Relaxed structures from a DFT study of B on Ga's site at the extrinsic stacking fault on (0001) in GaN (P63mc)

They can include metastable forms and reference structures, such as a clean host or a free molecule. Learned potentials proposed many of the starting structures, and made any amorphous part.

A guest at one site (BGa131N132), relaxed in r2SCAN:
264
Lattice="9.551 -5.5143 0 0 11.0286 0 0 0 28.5262" pbc="T T T"
N 4.776 -2.758 1.939
N 7.96 -2.758 1.94
N 0 -0.001 1.941
N 3.184 -0.001 1.94
N 6.368 -0.001 1.939
N 1.592 2.756 1.94
N 4.776 2.756 1.939
N 7.96 2.756 1.94
N 0 5.514 1.939
N 3.184 5.513 1.939
N 6.368 5.513 1.94
N 1.592 8.271 1.94
Ga 6.368 -3.677 2.584
Ga 1.592 -0.92 2.585
Ga 4.776 -0.92 2.583
Ga 7.96 -0.92 2.583
Ga 0.001 1.837 2.585
Ga 3.184 1.837 2.584
Ga 6.368 1.837 2.583
Ga 1.592 4.594 2.583
Ga 4.776 4.594 2.583
Ga 7.96 4.594 2.585
Ga 0.001 7.351 2.584
Ga 3.184 7.351 2.583
N 6.368 -3.677 4.538
N 1.592 -0.92 4.538
N 4.776 -0.92 4.537
N 7.96 -0.92 4.537
N 0.001 1.837 4.538
N 3.184 1.837 4.538
N 6.368 1.837 4.537
N 1.592 4.594 4.537
N 4.776 4.594 4.537
N 7.96 4.594 4.538
N 0.001 7.351 4.538
N 3.184 7.352 4.537
Ga 4.776 -2.758 5.181
Ga 7.96 -2.758 5.182
Ga 0.001 -0.001 5.182
Ga 3.184 -0.001 5.182
Ga 6.368 -0.001 5.181
Ga 1.593 2.756 5.182
Ga 4.776 2.756 5.181
Ga 7.96 2.756 5.182
Ga 0.001 5.513 5.181
Ga 3.184 5.513 5.181
Ga 6.368 5.514 5.182
Ga 1.592 8.27 5.182
N 4.776 -2.758 7.135
N 7.959 -2.759 7.136
N 0.001 -0.001 7.136
N 3.184 0 7.136
N 6.368 -0.001 7.135
N 1.593 2.756 7.136
N 4.776 2.756 7.135
N 7.961 2.756 7.136
N 0.001 5.513 7.135
N 3.184 5.513 7.135
N 6.368 5.514 7.136
N 1.592 8.271 7.136
Ga 6.367 -3.676 7.781
Ga 1.592 -0.92 7.78
Ga 4.776 -0.92 7.778
Ga 7.96 -0.92 7.778
Ga 0.001 1.837 7.78
Ga 3.185 1.838 7.781
Ga 6.368 1.838 7.778
Ga 1.592 4.594 7.778
Ga 4.777 4.594 7.778
Ga 7.96 4.594 7.78
Ga 0.001 7.35 7.781
Ga 3.184 7.352 7.778
N 6.365 -3.675 9.737
N 1.593 -0.92 9.735
N 4.775 -0.919 9.732
N 7.96 -0.921 9.732
N 0.001 1.837 9.735
N 3.187 1.839 9.737
N 6.369 1.838 9.732
N 1.592 4.593 9.732
N 4.777 4.595 9.732
N 7.96 4.595 9.735
N 0.001 7.348 9.737
N 3.183 7.353 9.732
Ga 4.771 -2.755 10.378
Ga 7.959 -2.758 10.377
Ga 0.001 -0.001 10.376
Ga 3.184 0 10.377
Ga 6.368 -0.001 10.37
Ga 1.593 2.756 10.377
Ga 4.781 2.759 10.378
Ga 7.96 2.756 10.377
Ga 0.001 5.508 10.378
Ga 3.184 5.514 10.37
Ga 6.368 5.514 10.377
Ga 1.592 8.27 10.377
N 4.763 -2.75 12.337
N 7.957 -2.758 12.334
N 0 0 12.332
N 3.185 0.003 12.333
N 6.368 0 12.323
N 1.595 2.756 12.334
N 4.789 2.764 12.337
N 7.962 2.755 12.334
N 0 5.499 12.337
N 3.184 5.514 12.323
N 6.367 5.517 12.334
N 1.59 8.269 12.333
Ga 7.96 -4.596 12.978
Ga 3.169 -1.83 12.992
Ga 6.362 -1.836 12.97
Ga 1.592 0.918 12.978
Ga 4.781 0.923 12.97
Ga 7.96 0.912 12.97
Ga 0 3.659 12.992
Ga 3.19 3.679 12.97
Ga 6.383 3.684 12.992
Ga 1.591 6.426 12.97
Ga 4.771 6.437 12.97
Ga 0 9.191 12.978
N 7.956 -4.593 14.93
N 6.354 -1.833 14.922
N 1.596 0.921 14.93
N 4.787 0.928 14.922
N 7.962 0.904 14.922
N 3.198 3.681 14.922
N 1.59 6.419 14.922
N 4.764 6.443 14.922
N 0 9.186 14.93
N 3.148 -1.817 14.96
N 0 3.635 14.96
N 6.404 3.697 14.96
Ga 6.359 -3.671 15.558
Ga 1.546 -0.892 15.623
Ga 4.762 -0.909 15.568
Ga 7.957 -0.936 15.568
Ga 0 1.784 15.623
Ga 3.193 1.843 15.558
Ga 6.383 1.845 15.568
Ga 1.594 4.578 15.568
Ga 4.789 4.605 15.568
Ga 8.006 4.622 15.623
Ga 0 7.342 15.557
Ga 3.168 7.359 15.568
N 6.357 -3.67 17.505
N 7.965 -0.965 17.519
N 4.733 -0.901 17.519
N 3.194 1.844 17.505
N 6.405 1.866 17.519
N 1.586 4.549 17.52
N 4.818 4.614 17.519
N 0 7.34 17.505
N 3.146 7.38 17.519
N 1.364 -0.787 17.607
N 0 1.575 17.607
N 8.187 4.727 17.607
Ga 7.98 -2.829 18.157
Ga 4.762 -2.749 18.151
B 0 0 18.159
Ga 3.11 0.018 18.157
Ga 6.367 0 18.152
Ga 1.571 2.685 18.157
Ga 4.789 2.765 18.151
Ga 8.011 2.811 18.157
Ga 0 5.499 18.151
Ga 3.184 5.514 18.152
Ga 6.44 5.532 18.157
Ga 1.54 8.326 18.157
N 0 0 19.828
N 4.772 -2.755 20.098
N 7.957 -2.763 20.098
N 3.179 0.005 20.098
N 6.367 0 20.098
N 1.594 2.751 20.098
N 4.779 2.759 20.098
N 7.966 2.758 20.098
N 0 5.51 20.098
N 3.184 5.514 20.098
N 6.372 5.52 20.098
N 1.585 8.273 20.098
Ga 6.362 -3.673 20.738
Ga 1.559 -0.9 20.668
Ga 4.769 -0.916 20.733
Ga 7.96 -0.925 20.733
Ga 0 1.8 20.668
Ga 3.188 1.841 20.738
Ga 6.373 1.842 20.733
Ga 1.591 4.589 20.733
Ga 4.781 4.598 20.733
Ga 7.992 4.614 20.668
Ga 0 7.347 20.738
Ga 3.178 7.356 20.733
N 1.576 -0.91 22.638
N 0 1.819 22.638
N 7.975 4.604 22.638
N 6.365 -3.675 22.685
N 4.773 -0.918 22.683
N 7.96 -0.922 22.684
N 3.186 1.84 22.685
N 6.37 1.84 22.684
N 1.591 4.592 22.683
N 4.778 4.596 22.683
N 0 7.349 22.685
N 3.181 7.354 22.683
Ga 4.774 -2.756 23.325
Ga 7.966 -2.765 23.308
Ga 0 0 23.32
Ga 3.173 -0.002 23.308
Ga 6.367 0 23.324
Ga 1.585 2.749 23.308
Ga 4.777 2.758 23.325
Ga 7.962 2.767 23.308
Ga 0 5.512 23.325
Ga 3.184 5.514 23.324
Ga 6.378 5.512 23.308
Ga 1.589 8.281 23.308
N 4.776 -2.758 25.277
N 7.964 -2.76 25.265
N 0 0 25.27
N 3.179 -0.003 25.265
N 6.367 0 25.276
N 1.588 2.754 25.265
N 4.775 2.756 25.277
N 7.959 2.762 25.265
N 0 5.514 25.277
N 3.184 5.514 25.276
N 6.372 5.511 25.265
N 1.592 8.276 25.265
Ga 6.37 -3.678 25.911
Ga 1.591 -0.919 25.917
Ga 4.773 -0.918 25.914
Ga 7.96 -0.922 25.914
Ga 0 1.837 25.917
Ga 3.181 1.836 25.911
Ga 6.37 1.839 25.914
Ga 1.592 4.592 25.914
Ga 4.778 4.596 25.914
Ga 7.96 4.595 25.917
Ga 0 7.355 25.911
Ga 3.182 7.353 25.914
N 6.368 -3.677 27.866
N 1.592 -0.919 27.87
N 4.775 -0.919 27.868
N 7.959 -0.921 27.868
N 0 1.837 27.87
N 3.183 1.837 27.866
N 6.369 1.838 27.868
N 1.592 4.593 27.868
N 4.777 4.595 27.868
N 7.96 4.595 27.87
N 0 7.353 27.866
N 3.183 7.352 27.868
Ga 4.776 -2.758 28.51
Ga 7.959 -2.758 28.513
Ga 0 -0.001 28.514
Ga 3.184 0 28.513
Ga 6.368 -0.001 28.511
Ga 1.592 2.756 28.513
Ga 4.776 2.756 28.51
Ga 7.96 2.756 28.513
Ga 0 5.514 28.51
Ga 3.184 5.514 28.511
Ga 6.368 5.514 28.513
Ga 1.592 8.271 28.513

A guest at one site (BGa131N132), relaxed in r2SCAN:
264
Lattice="9.551 -5.5143 0 0 11.0286 0 0 0 28.5262" pbc="T T T"
N 4.776 -2.754 1.935
N 7.962 -2.759 1.935
N 3.184 0.019 1.889
N 6.37 -0.001 1.936
N 1.609 2.748 1.889
N 4.76 2.748 1.889
N 7.957 2.756 1.935
N 0.003 5.513 1.935
N 3.184 5.517 1.936
N 6.365 5.513 1.935
N 9.549 5.513 1.936
N 1.592 8.274 1.935
Ga 6.368 -3.676 2.576
Ga 1.599 -0.911 2.56
Ga 4.769 -0.911 2.56
Ga 7.961 -0.92 2.576
Ga 0.011 1.84 2.56
Ga 3.184 1.838 2.571
Ga 6.357 1.84 2.56
Ga 1.595 4.585 2.56
Ga 4.773 4.585 2.56
Ga 7.958 4.594 2.576
Ga 0 7.352 2.576
Ga 3.184 7.354 2.576
N 6.368 -3.676 4.528
N 1.597 -0.916 4.517
N 4.772 -0.916 4.517
N 7.959 -0.919 4.528
N 0.005 1.841 4.517
N 3.184 1.838 4.522
N 6.363 1.841 4.517
N 1.592 4.59 4.517
N 4.776 4.59 4.517
N 7.96 4.596 4.528
N 0 7.352 4.528
N 3.184 7.352 4.528
Ga 4.776 -2.755 5.166
Ga 7.962 -2.758 5.166
Ga 0.003 0.002 5.162
Ga 3.184 0.001 5.168
Ga 6.365 0.002 5.162
Ga 1.593 2.757 5.168
Ga 4.775 2.757 5.168
Ga 7.957 2.756 5.166
Ga 0.003 5.513 5.166
Ga 3.184 5.511 5.162
Ga 6.366 5.513 5.166
Ga 1.593 8.274 5.166
N 4.776 -2.756 7.12
N 7.961 -2.758 7.12
N 0.001 0 7.118
N 3.184 0.001 7.121
N 6.367 0 7.118
N 1.593 2.757 7.121
N 4.775 2.757 7.121
N 7.958 2.756 7.12
N 0.002 5.514 7.12
N 3.184 5.514 7.118
N 6.366 5.514 7.12
N 1.592 8.273 7.12
Ga 6.368 -3.676 7.763
Ga 1.592 -0.918 7.764
Ga 4.776 -0.918 7.764
Ga 7.96 -0.919 7.762
Ga 0.001 1.838 7.764
Ga 3.184 1.838 7.766
Ga 6.368 1.838 7.764
Ga 1.593 4.595 7.764
Ga 4.775 4.595 7.764
Ga 7.96 4.595 7.762
Ga 0 7.352 7.763
Ga 3.184 7.352 7.762
N 6.368 -3.676 9.717
N 1.592 -0.919 9.718
N 4.776 -0.919 9.718
N 7.96 -0.919 9.717
N 0 1.838 9.718
N 3.184 1.838 9.719
N 6.368 1.838 9.718
N 1.593 4.595 9.718
N 4.776 4.595 9.718
N 7.96 4.595 9.717
N 0 7.352 9.717
N 3.184 7.352 9.717
Ga 4.776 -2.757 10.36
Ga 7.959 -2.757 10.36
Ga 0 0 10.36
Ga 3.184 0 10.36
Ga 6.368 0 10.36
Ga 1.592 2.757 10.36
Ga 4.776 2.757 10.36
Ga 7.96 2.757 10.36
Ga 0 5.514 10.36
Ga 3.184 5.515 10.36
Ga 6.368 5.514 10.36
Ga 1.592 8.271 10.36
N 4.776 -2.757 12.316
N 7.96 -2.758 12.316
N 0 0 12.316
N 3.184 0 12.316
N 6.368 0 12.316
N 1.592 2.757 12.316
N 4.776 2.757 12.316
N 7.959 2.757 12.316
N 0.001 5.514 12.316
N 3.184 5.515 12.316
N 6.367 5.514 12.316
N 1.592 8.272 12.316
Ga 7.959 -4.596 12.962
Ga 3.184 -1.838 12.962
Ga 6.368 -1.839 12.962
Ga 1.592 0.919 12.96
Ga 4.776 0.919 12.96
Ga 7.96 0.919 12.962
Ga 0 3.676 12.961
Ga 3.184 3.676 12.96
Ga 6.368 3.676 12.961
Ga 1.592 6.434 12.962
Ga 4.776 6.434 12.962
Ga 0 9.19 12.962
N 3.184 -1.838 14.918
N 6.369 -1.839 14.918
N 1.592 0.919 14.916
N 4.776 0.919 14.916
N 7.96 0.918 14.918
N 0 3.676 14.918
N 3.184 3.677 14.916
N 6.368 3.676 14.918
N 1.592 6.434 14.918
N 4.776 6.434 14.918
N 7.958 6.432 14.918
N -0.001 9.19 14.918
Ga 6.368 -3.676 15.564
Ga 1.591 -0.919 15.561
Ga 4.777 -0.919 15.561
Ga 7.96 -0.919 15.565
Ga -0.001 1.837 15.561
Ga 3.184 1.838 15.558
Ga 6.368 1.837 15.561
Ga 1.592 4.596 15.561
Ga 4.775 4.596 15.561
Ga 7.959 4.595 15.565
Ga 0 7.352 15.564
Ga 3.184 7.353 15.565
N 6.368 -3.676 17.521
N 4.778 -0.919 17.516
N 7.96 -0.919 17.522
N -0.001 1.837 17.516
N 3.184 1.838 17.513
N 6.369 1.837 17.516
N 1.593 4.597 17.516
N 4.775 4.597 17.516
N 7.959 4.595 17.522
N 0 7.352 17.521
N 3.184 7.353 17.522
N 1.59 10.109 17.516
Ga 4.776 -2.755 18.167
Ga 7.961 -2.759 18.167
Ga 0.001 0.001 18.168
Ga 3.184 -0.002 18.156
Ga 6.366 0.001 18.168
Ga 1.591 2.758 18.156
Ga 4.777 2.758 18.156
Ga 7.958 2.755 18.167
Ga 0.002 5.514 18.167
Ga 3.184 5.513 18.168
Ga 6.365 5.514 18.167
Ga 1.591 8.273 18.167
N 4.777 -2.753 20.122
N 7.963 -2.76 20.122
N 0.004 0.002 20.124
N 3.184 -0.001 20.105
N 6.364 0.002 20.124
N 1.591 2.758 20.105
N 4.777 2.758 20.105
N 7.956 2.754 20.122
N 0.005 5.513 20.122
N 3.184 5.51 20.124
N 6.363 5.513 20.122
N 1.591 8.276 20.122
Ga 3.184 1.838 20.736
Ga 6.368 -3.676 20.762
Ga 1.601 -0.913 20.769
Ga 4.767 -0.913 20.769
Ga 7.959 -0.919 20.757
Ga 0.01 1.842 20.769
Ga 6.358 1.842 20.769
Ga 1.593 4.585 20.769
Ga 4.774 4.585 20.769
Ga 7.959 4.595 20.757
Ga 0 7.352 20.762
Ga 3.184 7.352 20.757
N 6.368 -3.676 22.717
N 1.61 -0.903 22.728
N 4.758 -0.903 22.728
N 7.96 -0.92 22.708
N 0.023 1.845 22.728
N 3.184 1.838 22.667
N 6.344 1.845 22.728
N 1.597 4.571 22.728
N 4.771 4.571 22.728
N 7.959 4.594 22.708
N 0 7.352 22.717
N 3.184 7.353 22.708
Ga 6.369 -0.001 23.346
Ga 3.184 5.516 23.346
Ga 9.55 5.513 23.347
Ga 7.971 -2.76 23.35
Ga 4.772 -2.746 23.35
Ga 3.184 0.055 23.397
Ga 1.64 2.729 23.397
Ga 4.728 2.729 23.397
Ga 7.948 2.754 23.35
Ga 0.008 5.506 23.35
Ga 6.36 5.506 23.35
Ga 1.596 8.282 23.35
N 8.003 -2.773 25.299
N 4.768 -2.712 25.299
N 6.379 -0.007 25.291
N 7.916 2.741 25.299
N 0.036 5.484 25.299
N 3.184 5.527 25.291
N 6.332 5.484 25.3
N 9.54 5.508 25.291
N 1.601 8.317 25.3
N 3.184 0.265 25.379
N 1.822 2.624 25.379
N 4.546 2.624 25.379
Ga 6.368 -3.676 25.927
Ga 7.971 -0.926 25.932
Ga 1.614 -0.848 25.933
Ga 4.754 -0.848 25.933
Ga 0.073 1.821 25.933
B 3.184 1.838 25.934
Ga 6.295 1.821 25.933
Ga 1.643 4.54 25.933
Ga 4.725 4.54 25.933
Ga 7.948 4.588 25.932
Ga 0 7.352 25.927
Ga 3.184 7.366 25.932
N 3.184 1.838 27.603
N 6.368 -3.676 27.874
N 1.591 -0.913 27.874
N 4.778 -0.913 27.874
N 7.963 -0.921 27.878
N 0.005 1.833 27.874
N 6.363 1.833 27.874
N 1.599 4.593 27.874
N 4.769 4.593 27.874
N 7.956 4.593 27.878
N 0 7.352 27.874
N 3.184 7.356 27.878
Ga 3.184 0.038 28.445
Ga 1.625 2.738 28.445
Ga 4.743 2.738 28.445
Ga 4.776 -2.751 28.51
Ga 7.966 -2.761 28.51
Ga 6.372 -0.003 28.515
Ga 7.954 2.754 28.51
Ga 0.006 5.51 28.51
Ga 3.184 5.519 28.515
Ga 6.362 5.51 28.51
Ga 9.547 5.512 28.515
Ga 1.593 8.278 28.51

A guest at one site (BGa131N132), relaxed in r2SCAN:
264
Lattice="9.551 -5.5143 0 0 11.0286 0 0 0 28.5262" pbc="T T T"
Ga 4.764 -2.751 -0.001
Ga 7.982 -2.829 -0.001
B 0.001 0 0.001
Ga 3.112 0.016 -0.001
Ga 1.571 2.685 -0.001
Ga 4.788 2.764 -0.001
Ga 8.011 2.812 -0.001
Ga 0.001 5.5 -0.001
Ga 6.441 5.531 -0.001
Ga 1.542 8.326 -0.001
N 0.001 0 1.669
N 4.773 -2.755 1.945
N 7.958 -2.764 1.941
N 3.179 0.004 1.941
N 6.368 0 1.94
N 1.594 2.75 1.941
N 4.78 2.759 1.945
N 7.966 2.759 1.941
N 0.001 5.51 1.945
N 3.184 5.514 1.94
N 6.373 5.519 1.941
N 1.586 8.273 1.941
Ga 1.56 -0.9 2.512
Ga 0.001 1.8 2.512
Ga 7.993 4.614 2.512
Ga 6.364 -3.674 2.582
Ga 4.77 -0.916 2.577
Ga 7.96 -0.926 2.577
Ga 3.188 1.84 2.582
Ga 6.374 1.842 2.577
Ga 1.592 4.588 2.577
Ga 4.782 4.598 2.577
Ga 0.001 7.348 2.582
Ga 3.179 7.356 2.577
N 6.366 -3.675 4.529
N 1.576 -0.91 4.482
N 4.774 -0.918 4.528
N 7.96 -0.922 4.528
N 0.001 1.819 4.482
N 3.187 1.839 4.529
N 6.371 1.84 4.528
N 1.592 4.592 4.528
N 4.779 4.597 4.528
N 7.976 4.605 4.482
N 0.001 7.35 4.529
N 3.182 7.354 4.528
Ga 4.775 -2.756 5.169
Ga 7.967 -2.765 5.152
Ga 0.001 0 5.164
Ga 3.174 -0.002 5.152
Ga 6.368 0 5.168
Ga 1.585 2.749 5.152
Ga 4.778 2.758 5.169
Ga 7.963 2.767 5.152
Ga 0.001 5.512 5.169
Ga 3.184 5.514 5.168
Ga 6.378 5.512 5.152
Ga 1.589 8.282 5.152
N 4.777 -2.757 7.12
N 7.964 -2.76 7.109
N 0.001 0 7.114
N 3.18 -0.002 7.109
N 6.368 0 7.12
N 1.588 2.755 7.109
N 4.776 2.757 7.12
N 7.96 2.762 7.109
N 0.001 5.515 7.12
N 3.184 5.514 7.12
N 6.373 5.512 7.109
N 1.592 8.277 7.109
Ga 6.371 -3.678 7.755
Ga 1.592 -0.919 7.761
Ga 4.774 -0.918 7.758
Ga 7.96 -0.922 7.758
Ga 0.001 1.837 7.761
Ga 3.182 1.837 7.755
Ga 6.37 1.84 7.758
Ga 1.592 4.593 7.758
Ga 4.779 4.596 7.758
Ga 7.961 4.596 7.761
Ga 0.001 7.356 7.755
Ga 3.182 7.354 7.758
N 6.369 -3.677 9.71
N 1.592 -0.919 9.714
N 4.775 -0.918 9.713
N 7.96 -0.92 9.713
N 0.001 1.838 9.714
N 3.184 1.838 9.71
N 6.369 1.839 9.713
N 1.593 4.594 9.713
N 4.777 4.596 9.713
N 7.96 4.596 9.714
N 0.001 7.353 9.71
N 3.183 7.353 9.713
Ga 4.776 -2.757 10.353
Ga 7.96 -2.758 10.355
Ga 0.001 0 10.357
Ga 3.184 0.001 10.355
Ga 6.368 0 10.354
Ga 1.593 2.757 10.355
Ga 4.776 2.757 10.353
Ga 7.96 2.757 10.355
Ga 0.001 5.514 10.353
Ga 3.184 5.514 10.354
Ga 6.368 5.515 10.355
Ga 1.592 8.271 10.355
N 4.776 -2.757 12.31
N 7.96 -2.757 12.311
N 0.001 0 12.312
N 3.184 0 12.311
N 6.368 0 12.31
N 1.593 2.757 12.311
N 4.776 2.757 12.31
N 7.96 2.757 12.311
N 0.001 5.515 12.31
N 3.184 5.514 12.31
N 6.368 5.514 12.311
N 1.592 8.272 12.311
Ga 7.96 -4.595 12.956
Ga 3.185 -1.838 12.955
Ga 6.368 -1.838 12.955
Ga 1.593 0.919 12.956
Ga 4.776 0.919 12.955
Ga 7.96 0.919 12.955
Ga 0.001 3.677 12.955
Ga 3.184 3.676 12.955
Ga 6.368 3.676 12.955
Ga 1.593 6.433 12.955
Ga 4.776 6.433 12.955
Ga 0.001 9.19 12.956
N 7.96 -4.595 14.912
N 3.185 -1.838 14.912
N 6.368 -1.838 14.912
N 1.593 0.919 14.912
N 4.776 0.919 14.912
N 7.96 0.919 14.912
N 0.001 3.677 14.912
N 3.184 3.676 14.912
N 6.367 3.676 14.912
N 1.593 6.433 14.912
N 4.776 6.433 14.912
N 0.001 9.19 14.912
Ga 6.368 -3.676 15.556
Ga 1.593 -0.919 15.556
Ga 4.777 -0.919 15.557
Ga 7.96 -0.919 15.557
Ga 0.001 1.839 15.556
Ga 3.185 1.838 15.556
Ga 6.367 1.838 15.557
Ga 1.592 4.596 15.557
Ga 4.776 4.595 15.557
Ga 7.959 4.595 15.556
Ga 0.001 7.352 15.556
Ga 3.185 7.352 15.557
N 6.367 -3.676 17.512
N 1.593 -0.92 17.512
N 4.777 -0.92 17.513
N 7.96 -0.918 17.513
N 0.001 1.839 17.512
N 3.185 1.839 17.512
N 6.367 1.838 17.513
N 1.592 4.596 17.513
N 4.775 4.595 17.513
N 7.959 4.595 17.512
N 0.001 7.351 17.512
N 3.185 7.352 17.513
Ga 4.776 -2.757 18.161
Ga 7.959 -2.757 18.157
Ga 0.001 0 18.155
Ga 3.185 0.001 18.157
Ga 6.368 0 18.161
Ga 1.593 2.758 18.157
Ga 4.776 2.757 18.161
Ga 7.96 2.756 18.157
Ga 0.001 5.514 18.161
Ga 3.184 5.514 18.161
Ga 6.367 5.515 18.157
Ga 1.592 8.27 18.157
N 4.776 -2.757 20.117
N 7.958 -2.757 20.111
N 0.001 0 20.108
N 3.185 0.001 20.111
N 6.368 0 20.116
N 1.594 2.757 20.111
N 4.776 2.757 20.117
N 7.96 2.755 20.111
N 0.001 5.514 20.117
N 3.184 5.514 20.116
N 6.367 5.516 20.111
N 1.592 8.27 20.111
Ga 1.594 -0.92 20.748
Ga 0.001 1.84 20.748
Ga 7.958 4.594 20.748
Ga 6.369 -3.677 20.76
Ga 4.775 -0.917 20.759
Ga 7.959 -0.921 20.759
Ga 3.183 1.837 20.76
Ga 6.37 1.838 20.759
Ga 1.593 4.593 20.759
Ga 4.778 4.597 20.759
Ga 0.001 7.354 20.76
Ga 3.182 7.353 20.759
N 6.372 -3.678 22.716
N 1.593 -0.92 22.698
N 4.773 -0.916 22.714
N 7.959 -0.924 22.714
N 0.001 1.839 22.698
N 3.181 1.836 22.716
N 6.373 1.84 22.714
N 1.593 4.59 22.714
N 4.78 4.598 22.714
N 7.959 4.595 22.698
N 0.001 7.356 22.716
N 3.18 7.354 22.714
Ga 4.776 -2.757 23.35
Ga 0.001 0 23.328
Ga 4.776 2.757 23.35
Ga 0.001 5.514 23.35
Ga 7.968 -2.764 23.361
Ga 3.174 -0.004 23.361
Ga 6.368 0 23.355
Ga 1.584 2.751 23.361
Ga 7.961 2.768 23.361
Ga 3.184 5.514 23.355
Ga 6.378 5.51 23.361
Ga 1.591 8.282 23.361
N 4.775 -2.757 25.3
N 7.978 -2.774 25.321
N 0.001 0 25.26
N 3.161 -0.008 25.321
N 6.368 0 25.31
N 1.574 2.741 25.321
N 4.777 2.758 25.3
N 7.965 2.781 25.321
N 0.001 5.513 25.3
N 3.184 5.514 25.31
N 6.391 5.507 25.321
N 1.587 8.295 25.321
Ga 6.367 -3.676 25.939
Ga 4.765 -0.917 25.943
Ga 7.963 -0.93 25.943
Ga 3.186 1.839 25.939
Ga 6.376 1.846 25.943
Ga 1.589 4.584 25.943
Ga 4.788 4.598 25.943
Ga 0.001 7.35 25.939
Ga 3.177 7.361 25.943
Ga 1.545 -0.892 25.989
Ga 0.001 1.783 25.989
Ga 8.008 4.623 25.989
N 6.357 -3.67 27.883
N 7.968 -0.965 27.892
N 4.732 -0.904 27.892
N 3.196 1.844 27.883
N 6.404 1.868 27.892
N 1.584 4.549 27.892
N 4.82 4.611 27.892
N 0.001 7.339 27.883
N 3.149 7.382 27.892
N 1.363 -0.787 27.972
N 0.001 1.573 27.972
N 8.19 4.728 27.972
Ga 6.368 0 28.519
Ga 3.184 5.514 28.519
